Relaxed surfaces of NiPtO3 (R-3)

Miller indices refer to the conventional cell with roughly a = 5.2 Å, c = 13.8 Å. A slab's termination, or an adsorbate's site, needn't be the most stable one. Unless it was free, the lattice is the bulk crystal's, which may come from another functional.

A (0001) slab (8 Ni, 24 O and 8 Pt atoms), relaxed in r2SCAN+U:
40
Lattice="5.1647 0 0 -2.5824 4.4728 0 0 0 31.8676" pbc="T T F"
Ni 0 0 7.534
O 3.334 0.049 7.934
O 0.958 1.561 7.934
O 3.455 2.863 7.934
Pt 0 2.982 8.974
Pt 2.582 1.491 9.111
O -0.848 1.614 10.178
O 1.608 2.932 10.178
O -0.761 4.4 10.178
Ni 0 0 11.005
Ni 0 2.982 11.705
O 3.592 0.026 12.518
O 0.809 1.349 12.518
O 3.346 3.097 12.518
Pt 2.582 1.491 13.51
Pt 0 0 13.775
O 1.77 0.145 14.769
O 4.154 1.46 14.769
O 1.823 2.868 14.769
Ni 0 2.982 15.591
Ni 2.582 1.491 16.276
O 0.759 1.605 17.098
O -1.572 3.013 17.098
O 0.813 4.328 17.098
Pt 0 0 18.092
Pt 0 2.982 18.358
O -0.764 1.376 19.35
O 1.773 3.123 19.35
O -1.009 4.447 19.35
Ni 2.582 1.491 20.162
Ni 0 0 20.863
O 3.343 0.073 21.69
O 0.974 1.541 21.69
O 3.43 2.858 21.69
Pt 0 2.982 22.756
Pt 2.582 1.491 22.894
O -0.873 1.61 23.934
O 1.625 2.912 23.934
O -0.752 4.424 23.934
Ni 0 0 24.334
